Relaxed structures from a DFT study of cyclo[C(CH3)(SiI3)CHCHCHCH] adsorbed on Si-terminated PtSi(011) (axes b < a < c)

They can include metastable forms and reference structures, such as a clean host or a free molecule. Learned potentials proposed many of the starting structures, and made any amorphous part.

A slab (C6H7I3Pt48Si49), relaxed in rev-vdW-DF2 with the first 48 atoms held:
113
Lattice="13.2958 0 0 -5.9615 11.8844 0 0 0 27.5" pbc="T T F"
Si 6.135 1.099 6
Si 12.101 1.52 6
Si 1.321 4.07 6
Si 7.286 4.491 6
Si -3.494 7.041 6
Si 2.472 7.462 6
Si 4.988 10.012 6
Si -2.342 10.433 6
Pt 3.877 0.831 6.859
Pt 8.06 2.352 6.859
Pt -0.938 3.802 6.859
Pt 3.245 5.323 6.859
Pt 7.544 6.773 6.859
Pt -1.569 8.294 6.859
Pt 2.729 9.744 6.859
Pt 6.912 11.265 6.859
Pt 10.164 0.376 7.21
Pt 1.167 1.826 7.21
Pt 5.35 3.347 7.21
Pt 9.648 4.797 7.21
Pt 0.535 6.318 7.21
Pt 4.834 7.768 7.21
Pt -4.279 9.289 7.21
Pt 0.019 10.739 7.21
Si 7.906 0.108 8.069
Si 10.422 2.658 8.069
Si 3.091 3.079 8.069
Si 5.607 5.629 8.069
Si -1.723 6.051 8.069
Si 0.793 8.601 8.069
Si 6.758 9.022 8.069
Si -4.021 11.572 8.069
Si 4.608 0.151 9.099
Si 7.124 2.701 9.099
Si -0.206 3.122 9.099
Si 2.31 5.672 9.099
Si 8.275 6.093 9.099
Si -2.505 8.643 9.099
Si 3.461 9.065 9.099
Si 5.977 11.615 9.099
Pt 0.567 0.984 9.958
Pt 4.866 2.433 9.958
Pt 9.049 3.955 9.958
Pt 0.051 5.405 9.958
Pt 4.234 6.926 9.958
Pt 8.533 8.376 9.958
Pt -0.58 9.897 9.958
Pt 3.719 11.347 9.958
Pt 6.958 0.476 10.248
Pt -3.285 10.86 10.235
Pt 11.172 1.968 10.261
Pt 2.138 3.448 10.264
Pt 6.36 4.934 10.285
Pt -2.679 6.42 10.266
Pt 1.543 7.911 10.263
Pt 5.801 9.386 10.26
Si 2.889 1.276 11.066
Si 8.94 1.642 11.129
Si -1.982 4.277 11.118
Si 4.125 4.627 11.119
Si 6.51 7.246 11.13
Si -0.688 7.58 11.129
Si 1.71 10.211 11.106
Si 7.767 10.562 11.122
Si -0.474 1.248 12.275
Si 5.545 1.667 12.289
Si 8.025 4.203 12.302
Si 0.711 4.634 12.268
Si 3.245 7.202 12.275
Si 9.176 7.581 12.299
Si -1.594 10.113 12.264
Si 4.383 10.584 12.3
Pt 1.55 2.42 12.984
Pt 10.017 5.406 13.041
Pt 0.911 6.935 13.041
Pt 5.216 8.412 13.046
Pt -3.954 9.908 13.005
Pt 0.401 11.338 12.973
Pt 10.526 1 13.07
Pt 5.683 3.941 13.117
Pt 3.597 0.432 13.175
Pt 7.83 1.911 13.214
Pt -1.239 3.418 13.198
Pt 3.011 4.936 13.2
Pt 7.215 6.362 13.219
Pt -1.814 7.849 13.206
Pt 2.431 9.349 13.198
Pt 6.695 10.868 13.26
Si 1.295 0.256 14.123
Si 3.713 2.803 14.13
Si 0.146 9.089 14.15
Si 9.771 3.165 14.179
Si -0.998 5.714 14.173
Si 4.941 6.158 14.19
Si 7.474 8.669 14.153
Si 2.642 11.635 14.176
H 0.916 2.981 15.405
H 5.347 0.533 15.585
H -2.467 10.579 15.63
C 4.278 0.734 15.674
C -2.659 11.651 15.693
C 3.711 2.101 15.94
C 1.944 0.364 15.975
C 1.221 2.844 16.453
C 2.305 1.77 16.555
H 4.342 2.734 16.586
H -4.653 11.638 16.636
H 1.577 3.817 16.823
H 0.321 2.562 17.021
Si 2.603 1.538 18.473
I -1.598 11.795 19.076
I 3.273 3.714 19.433
I 0.502 0.76 19.515

A slab (C6H7I3Pt48Si49), relaxed in rev-vdW-DF2 with the first 48 atoms held:
113
Lattice="13.2958 0 0 -5.9615 11.8844 0 0 0 27.5" pbc="T T F"
Si 6.135 1.099 6
Si 12.101 1.52 6
Si 1.321 4.07 6
Si 7.286 4.491 6
Si -3.494 7.041 6
Si 2.472 7.462 6
Si 4.988 10.012 6
Si -2.342 10.433 6
Pt 3.877 0.831 6.859
Pt 8.06 2.352 6.859
Pt -0.938 3.802 6.859
Pt 3.245 5.323 6.859
Pt 7.544 6.773 6.859
Pt -1.569 8.294 6.859
Pt 2.729 9.744 6.859
Pt 6.912 11.265 6.859
Pt 10.164 0.376 7.21
Pt 1.167 1.826 7.21
Pt 5.35 3.347 7.21
Pt 9.648 4.797 7.21
Pt 0.535 6.318 7.21
Pt 4.834 7.768 7.21
Pt -4.279 9.289 7.21
Pt 0.019 10.739 7.21
Si 7.906 0.108 8.069
Si 10.422 2.658 8.069
Si 3.091 3.079 8.069
Si 5.607 5.629 8.069
Si -1.723 6.051 8.069
Si 0.793 8.601 8.069
Si 6.758 9.022 8.069
Si -4.021 11.572 8.069
Si 4.608 0.151 9.099
Si 7.124 2.701 9.099
Si -0.206 3.122 9.099
Si 2.31 5.672 9.099
Si 8.275 6.093 9.099
Si -2.505 8.643 9.099
Si 3.461 9.065 9.099
Si 5.977 11.615 9.099
Pt 0.567 0.984 9.958
Pt 4.866 2.433 9.958
Pt 9.049 3.955 9.958
Pt 0.051 5.405 9.958
Pt 4.234 6.926 9.958
Pt 8.533 8.376 9.958
Pt -0.58 9.897 9.958
Pt 3.719 11.347 9.958
Pt 6.94 0.447 10.235
Pt 6.361 4.947 10.248
Pt 11.179 1.971 10.263
Pt 2.138 3.44 10.263
Pt -2.682 6.412 10.285
Pt 1.548 7.908 10.26
Pt 5.805 9.382 10.261
Pt -3.263 10.883 10.266
Si 2.843 1.298 11.129
Si 8.9 1.669 11.065
Si -1.955 4.276 11.118
Si 4.12 4.621 11.106
Si 6.515 7.242 11.129
Si -0.683 7.582 11.13
Si 1.718 10.193 11.122
Si 7.805 10.545 11.118
Si -0.417 1.227 12.268
Si 5.515 1.624 12.265
Si 8.059 4.218 12.29
Si 0.742 4.644 12.275
Si 3.254 7.178 12.3
Si 9.215 7.572 12.301
Si -1.578 10.116 12.3
Si 4.422 10.534 12.274
Pt 10.524 0.984 12.982
Pt 1.55 2.438 13.041
Pt 5.715 3.957 12.973
Pt 0.94 6.949 13.046
Pt -3.899 9.892 13.041
Pt 0.428 11.307 13.006
Pt 10.03 5.361 13.117
Pt 5.23 8.371 13.07
Pt 3.589 0.412 13.206
Pt 7.83 1.923 13.175
Pt -1.178 3.419 13.199
Pt 3.027 4.879 13.199
Pt 7.253 6.37 13.214
Pt -1.789 7.816 13.219
Pt 6.704 10.823 13.198
Pt 2.473 9.371 13.26
Si 9.896 3.089 14.129
Si 2.744 11.671 14.124
Si 1.315 0.184 14.172
Si 3.819 2.72 14.15
Si -0.952 5.692 14.19
Si 4.975 6.093 14.175
Si 7.504 8.668 14.178
Si 0.158 9.083 14.153
H 11.311 0.66 15.399
H 6.329 1.044 15.638
H 7.137 3.526 15.59
C 7.371 1.355 15.702
C 7.797 2.662 15.679
C 9.273 2.772 15.94
C 8.517 0.412 15.978
C 11.06 0.882 16.447
C 9.614 1.366 16.553
H 9.556 3.619 16.587
H 2.3 11.453 16.64
H 11.771 1.641 16.804
H 5.256 11.842 17.024
Si 9.281 1.533 18.474
I 7.048 2.396 19.087
I 10.942 3.095 19.425
I 3.556 11.19 19.517

A slab (C6H7I3Pt48Si49), relaxed in rev-vdW-DF2 with the first 48 atoms held:
113
Lattice="13.2958 0 0 -5.9615 11.8844 0 0 0 27.5" pbc="T T F"
Si 6.135 1.099 6
Si 12.101 1.52 6
Si 1.321 4.07 6
Si 7.286 4.491 6
Si -3.494 7.041 6
Si 2.472 7.462 6
Si 4.988 10.012 6
Si -2.342 10.433 6
Pt 3.877 0.831 6.859
Pt 8.06 2.352 6.859
Pt -0.938 3.802 6.859
Pt 3.245 5.323 6.859
Pt 7.544 6.773 6.859
Pt -1.569 8.294 6.859
Pt 2.729 9.744 6.859
Pt 6.912 11.265 6.859
Pt 10.164 0.376 7.21
Pt 1.167 1.826 7.21
Pt 5.35 3.347 7.21
Pt 9.648 4.797 7.21
Pt 0.535 6.318 7.21
Pt 4.834 7.768 7.21
Pt -4.279 9.289 7.21
Pt 0.019 10.739 7.21
Si 7.906 0.108 8.069
Si 10.422 2.658 8.069
Si 3.091 3.079 8.069
Si 5.607 5.629 8.069
Si -1.723 6.051 8.069
Si 0.793 8.601 8.069
Si 6.758 9.022 8.069
Si -4.021 11.572 8.069
Si 4.608 0.151 9.099
Si 7.124 2.701 9.099
Si -0.206 3.122 9.099
Si 2.31 5.672 9.099
Si 8.275 6.093 9.099
Si -2.505 8.643 9.099
Si 3.461 9.065 9.099
Si 5.977 11.615 9.099
Pt 0.567 0.984 9.958
Pt 4.866 2.433 9.958
Pt 9.049 3.955 9.958
Pt 0.051 5.405 9.958
Pt 4.234 6.926 9.958
Pt 8.533 8.376 9.958
Pt -0.58 9.897 9.958
Pt 3.719 11.347 9.958
Pt 2.129 3.478 10.223
Pt 6.958 0.469 10.258
Pt 11.173 1.962 10.262
Pt 6.358 4.928 10.294
Pt -2.678 6.417 10.266
Pt 1.543 7.907 10.265
Pt 5.81 9.388 10.277
Pt -3.277 10.866 10.269
Si 2.867 1.308 10.992
Si 8.941 1.639 11.124
Si -1.985 4.271 11.118
Si 4.13 4.611 11.13
Si 6.51 7.242 11.132
Si -0.687 7.575 11.126
Si 1.71 10.206 11.11
Si 7.793 10.542 11.163
Si -0.477 1.212 12.304
Si 5.527 1.628 12.286
Si 7.986 4.19 12.31
Si 0.694 4.631 12.271
Si 3.242 7.159 12.294
Si 9.165 7.591 12.308
Si -1.59 10.074 12.268
Si 4.408 10.561 12.302
Pt 1.528 2.421 12.846
Pt 3.581 0.367 13.02
Pt 9.991 5.399 13.036
Pt 0.398 11.311 13.006
Pt 10.52 0.977 13.07
Pt 0.909 6.916 13.05
Pt 5.215 8.391 13.065
Pt -3.94 9.876 13.133
Pt 7.823 1.894 13.205
Pt -1.264 3.401 13.198
Pt 5.653 3.869 13.177
Pt 3.017 4.861 13.206
Pt 7.199 6.343 13.221
Pt -1.808 7.827 13.209
Pt 2.435 9.326 13.193
Pt 6.726 10.86 13.293
Si 1.425 0.288 14.142
Si 3.597 2.595 14.145
Si 9.749 3.155 14.168
Si -1.017 5.68 14.164
Si 4.926 6.104 14.171
Si 7.468 8.644 14.185
Si 0.15 9.068 14.163
Si 2.646 11.611 14.158
H 5.451 0.641 15.611
C 1.777 1.048 15.921
C 2.973 2.09 15.934
H 5.895 2.298 16.1
H 0.836 1.538 16.227
H 2.55 3.057 16.268
C 5.452 1.353 16.454
C -3.747 11.875 16.88
C 4.016 1.533 16.964
H -4.35 10.986 17.078
H 6.108 0.939 17.236
C 3.417 0.232 17.419
I 4.906 4.94 17.654
H -2.019 11.456 18.111
Si 4.035 2.753 18.455
I 1.748 3.099 19.307
I 5.472 1.906 20.27

A slab (C6H7I3Pt48Si49), relaxed in rev-vdW-DF2 with the first 48 atoms held:
113
Lattice="13.2958 0 0 -5.9615 11.8844 0 0 0 27.5" pbc="T T F"
Si 6.135 1.099 6
Si 12.101 1.52 6
Si 1.321 4.07 6
Si 7.286 4.491 6
Si -3.494 7.041 6
Si 2.472 7.462 6
Si 4.988 10.012 6
Si -2.342 10.433 6
Pt 3.877 0.831 6.859
Pt 8.06 2.352 6.859
Pt -0.938 3.802 6.859
Pt 3.245 5.323 6.859
Pt 7.544 6.773 6.859
Pt -1.569 8.294 6.859
Pt 2.729 9.744 6.859
Pt 6.912 11.265 6.859
Pt 10.164 0.376 7.21
Pt 1.167 1.826 7.21
Pt 5.35 3.347 7.21
Pt 9.648 4.797 7.21
Pt 0.535 6.318 7.21
Pt 4.834 7.768 7.21
Pt -4.279 9.289 7.21
Pt 0.019 10.739 7.21
Si 7.906 0.108 8.069
Si 10.422 2.658 8.069
Si 3.091 3.079 8.069
Si 5.607 5.629 8.069
Si -1.723 6.051 8.069
Si 0.793 8.601 8.069
Si 6.758 9.022 8.069
Si -4.021 11.572 8.069
Si 4.608 0.151 9.099
Si 7.124 2.701 9.099
Si -0.206 3.122 9.099
Si 2.31 5.672 9.099
Si 8.275 6.093 9.099
Si -2.505 8.643 9.099
Si 3.461 9.065 9.099
Si 5.977 11.615 9.099
Pt 0.567 0.984 9.958
Pt 4.866 2.433 9.958
Pt 9.049 3.955 9.958
Pt 0.051 5.405 9.958
Pt 4.234 6.926 9.958
Pt 8.533 8.376 9.958
Pt -0.58 9.897 9.958
Pt 3.719 11.347 9.958
Pt -3.248 10.882 10.242
Pt 6.95 0.47 10.265
Pt 11.171 1.974 10.253
Pt 2.131 3.441 10.285
Pt 6.359 4.941 10.27
Pt -2.68 6.411 10.261
Pt 1.549 7.911 10.265
Pt 5.793 9.372 10.254
Si 7.787 10.568 11.032
Si 2.848 1.306 11.118
Si 8.934 1.646 11.11
Si -1.97 4.271 11.129
Si 4.128 4.609 11.133
Si 6.517 7.232 11.129
Si -0.682 7.574 11.115
Si 1.692 10.212 11.124
Si -0.438 1.247 12.281
Si 5.525 1.659 12.29
Si 8.05 4.204 12.298
Si 0.729 4.592 12.305
Si 3.236 7.147 12.297
Si 9.202 7.564 12.303
Si -1.582 10.137 12.276
Si 4.357 10.539 12.266
Pt -3.935 9.892 12.932
Pt 10.529 0.974 13.003
Pt 0.913 6.913 13.041
Pt 0.385 11.347 13.041
Pt 1.518 2.388 13.143
Pt 5.737 3.968 13.059
Pt 10.025 5.396 13.065
Pt 5.209 8.354 13.071
Pt 6.687 10.821 13.107
Pt 3.571 0.44 13.198
Pt 7.828 1.899 13.194
Pt -1.243 3.398 13.216
Pt 3.02 4.849 13.22
Pt -1.788 7.836 13.19
Pt 2.428 9.33 13.203
Pt 7.252 6.398 13.252
Si 7.463 8.726 14.138
Si 1.306 0.074 14.163
Si 3.832 2.705 14.177
Si 9.774 3.115 14.168
Si -0.986 5.691 14.17
Si 4.958 6.111 14.179
Si 0.148 9.083 14.162
Si 2.651 11.63 14.158
H 5.905 11.292 15.179
C 7.865 9.09 16.04
H -3.274 8.345 16.055
C -3.943 9.207 16.088
C -3.543 10.5 16.129
H -2.505 10.834 16.126
C -4.713 11.433 16.093
C 5.996 10.969 16.235
H 5.253 10.175 16.394
C 7.415 10.504 16.542
H 7.44 8.256 16.624
H 1.354 0.47 16.689
H 5.71 11.852 16.831
Si 7.441 10.415 18.506
I 5.58 8.945 19.213
I -0.246 0.818 19.383
I -3.826 9.533 19.6
